Relaxed structures from a DFT study of an adatom of S on free-standing monolayer GeS (puckered)

They can include metastable forms and reference structures, such as a clean host or a free molecule. Learned potentials proposed many of the starting structures, and made any amorphous part.

A slab (Ge50S51, charge -1, net moment 1 μB), relaxed in rev-vdW-DF2:
101
Lattice="18.3517 0 0 0 21.881 0 0 0 19" pbc="T T F"
Ge 14.722 0.038 7.116
Ge 18.311 0.039 7.115
Ge 14.77 4.259 7.152
Ge 18.264 4.259 7.152
S 16.517 20.282 7.204
S 16.517 2.671 7.318
Ge 3.618 4.325 7.263
Ge 11.064 4.325 7.263
Ge 7.341 4.364 7.279
Ge 3.652 8.748 7.328
Ge 7.341 8.733 7.333
Ge 11.03 8.748 7.328
Ge 14.69 8.741 7.3
Ge 18.344 8.742 7.3
Ge 0.001 13.149 7.344
Ge 14.681 13.149 7.344
Ge 3.666 17.543 7.333
Ge 7.341 17.497 7.321
Ge 11.015 17.543 7.333
Ge 18.347 17.553 7.35
Ge 3.66 21.855 7.259
Ge 7.341 21.86 7.276
Ge 11.022 21.855 7.258
Ge 3.669 13.151 7.354
Ge 7.341 13.165 7.367
Ge 11.013 13.151 7.354
Ge 14.686 17.553 7.35
S 1.815 2.659 7.46
S 5.499 2.724 7.487
S 9.183 2.724 7.487
S 12.868 2.658 7.461
S 1.829 7.119 7.535
S 5.495 7.099 7.542
S 9.187 7.099 7.542
S 12.853 7.118 7.535
S 16.517 7.107 7.499
S 1.83 20.222 7.463
S 5.514 20.221 7.521
S 9.168 20.221 7.521
S 12.851 20.222 7.463
S 1.834 11.508 7.572
S 5.506 11.514 7.584
S 9.176 11.514 7.583
S 12.848 11.508 7.572
S 16.517 11.514 7.566
S 1.819 15.904 7.574
S 5.498 15.864 7.558
S 9.184 15.864 7.558
S 12.862 15.904 7.574
S 16.516 15.899 7.569
S 0.029 0.373 9.51
S 14.653 0.372 9.511
S 3.65 0.541 9.612
S 11.032 0.541 9.612
S 7.341 0.554 9.622
S 14.71 4.828 9.563
S 18.324 4.829 9.563
S 3.635 4.862 9.62
S 7.341 4.89 9.64
S 11.047 4.862 9.62
S 3.666 9.294 9.685
S 7.341 9.284 9.686
S 11.015 9.293 9.685
S 14.689 9.293 9.666
S 18.345 9.293 9.666
S -0.002 13.701 9.699
S 3.659 13.708 9.705
S 7.341 13.713 9.718
S 11.022 13.707 9.705
S 14.683 13.701 9.699
S 7.341 18.05 9.67
S -0.002 18.101 9.724
S 3.658 18.094 9.67
S 11.023 18.093 9.67
S 14.683 18.101 9.725
Ge 16.516 19.661 9.743
Ge 1.722 2.136 9.812
Ge 12.96 2.136 9.812
Ge 5.484 2.178 9.842
Ge 9.198 2.178 9.842
Ge 16.517 6.444 9.85
Ge 1.756 6.465 9.875
Ge 5.471 6.504 9.882
Ge 9.212 6.504 9.882
Ge 12.926 6.465 9.875
Ge 1.822 10.925 9.92
Ge 5.501 10.926 9.928
Ge 9.181 10.926 9.928
Ge 12.86 10.925 9.92
Ge 16.517 10.925 9.917
Ge 16.517 15.34 9.921
Ge 1.828 15.351 9.927
Ge 5.498 15.361 9.917
Ge 9.183 15.36 9.917
Ge 12.853 15.35 9.928
Ge 5.502 19.702 9.884
Ge 9.179 19.701 9.884
Ge 1.81 19.83 9.863
Ge 12.871 19.83 9.863
Ge 16.517 0.896 11.049
S 16.519 20.585 11.885

A slab (Ge50S51, charge -2), relaxed in rev-vdW-DF2:
101
Lattice="18.3517 0 0 0 21.881 0 0 0 19" pbc="T T F"
Ge 0.015 4.127 6.797
S 1.847 2.564 6.923
S 16.475 2.606 6.957
Ge 3.615 4.167 6.978
Ge 14.72 4.236 7.013
Ge 7.289 4.282 7.141
Ge 11.037 4.312 7.156
Ge 0.002 8.68 7.167
Ge 3.632 8.715 7.176
Ge 14.735 8.715 7.205
Ge 7.31 8.758 7.183
Ge 11.015 8.772 7.191
Ge 0.003 13.174 7.243
Ge 3.651 13.177 7.234
Ge 7.318 13.191 7.247
Ge 14.703 13.159 7.247
Ge 11.032 17.51 7.247
Ge 7.371 21.777 7.16
Ge 11.02 21.784 7.185
Ge 3.644 0.11 7.348
Ge 0.049 0.294 7.256
Ge 11.028 13.184 7.26
Ge 3.646 17.625 7.272
Ge 7.331 17.562 7.265
Ge 14.708 17.581 7.277
Ge 18.342 17.613 7.284
Ge 14.716 0.094 7.384
S 5.51 2.607 7.37
S 9.176 2.712 7.383
S 12.836 2.656 7.406
S 16.543 7.045 7.416
S 1.825 7.056 7.367
S 5.486 7.116 7.376
S 9.165 7.132 7.377
S 12.853 7.138 7.383
S 1.826 11.53 7.444
S 5.482 11.529 7.442
S 9.168 11.554 7.448
S 9.185 15.844 7.42
S 9.207 20.128 7.436
S 5.547 20.179 7.374
S 12.868 11.509 7.451
S 16.537 11.52 7.453
S 5.456 15.941 7.465
S 12.905 15.89 7.47
S 16.531 15.924 7.488
S 1.82 15.955 7.484
S 12.844 20.197 7.454
S 1.795 20.368 7.459
S 16.548 20.38 7.515
S 0.039 4.586 9.264
S 3.64 4.759 9.384
S 14.697 4.827 9.428
S 7.389 0.478 9.506
S 10.975 0.51 9.529
S 7.315 4.898 9.48
S 11.01 4.929 9.495
S 0.012 9.272 9.52
S 3.648 9.276 9.534
S 7.324 9.305 9.538
S 11.005 9.307 9.548
S 18.307 0.723 9.626
S 14.711 9.271 9.559
S 0.01 13.721 9.597
S 3.65 13.722 9.581
S 7.31 13.731 9.591
S 11.031 13.709 9.605
S 14.71 13.692 9.597
S 7.341 18.025 9.606
S 11.022 17.986 9.598
S 14.706 18.124 9.625
S 18.347 18.139 9.62
S 3.641 18.19 9.613
S 3.742 0.416 9.678
Ge 9.156 2.135 9.738
Ge 1.795 6.289 9.678
Ge 16.601 6.296 9.732
Ge 5.407 6.439 9.708
Ge 9.148 6.54 9.718
Ge 12.903 6.503 9.719
S 14.573 0.469 9.762
Ge 5.454 2.053 9.771
Ge 12.809 2.134 9.796
Ge 1.822 10.909 9.783
Ge 5.47 10.925 9.778
Ge 9.162 10.945 9.784
Ge 12.874 10.921 9.787
Ge 16.55 10.905 9.791
Ge 12.873 15.346 9.817
Ge 1.829 15.378 9.82
Ge 5.48 15.382 9.807
Ge 9.172 15.385 9.773
Ge 16.528 15.358 9.827
Ge 9.175 19.624 9.804
Ge 12.835 19.721 9.809
Ge 16.526 19.813 9.844
Ge 1.816 19.85 9.802
Ge 5.474 19.861 9.75
Ge 16.489 2.268 9.992
Ge 1.075 2.476 10.912
S 17.557 2.435 12.203
